Relaxed structures: Fm-3m CaF2(110) on R-3 CaSnO3(01-12)

3 cells of CaF2(110) on 2 of CaSnO3(01-12), with [001] along [2-1-10]; the film is strained by +4.2% and +1.4% in the plane and −2.7% along its normal. The learned potential PET-MAD placed the film on the substrate, for up to three pairs of terminations. DFT then relaxed up to 6 Å on each side of the interface, with the rest of the substrate held and the rest of the film rigid, and the same atoms of each slab alone.

The strained slab of Fm-3m CaF2(110) alone (30 Ca and 60 F atoms), relaxed in r2SCAN+rVV10:
90
Lattice="5.5036 0 0 0 11.9917 0 0 0 30.24" pbc="T T F"
F 0.501 0.668 6.722
F 3.062 0.668 6.722
F 0.501 4.665 6.722
F 3.062 4.665 6.722
F 0.501 8.662 6.722
F 3.062 8.663 6.722
Ca 1.782 2.666 6.877
Ca 1.782 6.664 6.877
Ca 1.782 10.661 6.877
Ca 4.533 0.668 8.504
Ca 4.533 4.665 8.504
Ca 4.533 8.663 8.504
F 0.376 2.667 8.606
F 3.187 2.667 8.606
F 0.376 6.664 8.606
F 3.187 6.664 8.606
F 0.376 10.661 8.606
F 3.187 10.661 8.606
F 0.426 0.669 10.443
F 3.136 0.669 10.443
F 0.426 4.666 10.443
F 3.136 4.666 10.443
F 0.426 8.663 10.443
F 3.136 8.663 10.443
Ca 1.781 2.668 10.478
Ca 1.781 6.665 10.478
Ca 1.781 10.662 10.478
Ca 4.533 0.67 12.318
F 0.382 2.668 12.317
F 3.179 2.668 12.318
Ca 4.533 4.667 12.318
F 0.382 6.666 12.317
F 3.179 6.665 12.318
Ca 4.533 8.664 12.318
F 0.382 10.663 12.317
F 3.179 10.662 12.318
F 0.427 0.669 14.185
F 3.134 0.67 14.185
Ca 1.781 2.668 14.185
F 0.427 4.666 14.185
F 3.134 4.667 14.185
Ca 1.781 6.666 14.185
F 0.427 8.664 14.185
F 3.134 8.664 14.185
Ca 1.781 10.663 14.185
Ca 4.533 0.67 16.053
F 0.382 2.668 16.052
F 3.179 2.668 16.053
Ca 4.533 4.667 16.053
F 0.382 6.666 16.052
F 3.179 6.665 16.053
Ca 4.533 8.664 16.053
F 0.382 10.663 16.052
F 3.179 10.662 16.053
F 0.427 0.669 17.92
F 3.134 0.67 17.92
Ca 1.781 2.668 17.92
F 0.427 4.666 17.92
F 3.134 4.667 17.92
Ca 1.781 6.666 17.92
F 0.427 8.664 17.92
F 3.134 8.664 17.92
Ca 1.781 10.663 17.92
Ca 4.533 0.67 19.758
F 0.388 2.666 19.8
F 3.177 2.667 19.8
Ca 4.533 4.668 19.758
F 0.388 6.663 19.8
F 3.177 6.664 19.8
Ca 4.533 8.665 19.758
F 0.388 10.661 19.8
F 3.177 10.661 19.8
F 0.435 0.667 21.629
F 3.122 0.668 21.63
F 0.435 4.664 21.629
F 3.122 4.665 21.63
F 0.435 8.662 21.629
F 3.122 8.662 21.63
Ca 1.781 2.666 21.741
Ca 1.781 6.663 21.741
Ca 1.781 10.66 21.741
Ca 4.532 0.665 23.354
Ca 4.532 4.662 23.354
Ca 4.532 8.66 23.354
F 0.306 2.665 23.532
F 3.256 2.665 23.535
F 0.306 6.662 23.532
F 3.256 6.662 23.535
F 0.306 10.66 23.532
F 3.256 10.659 23.535
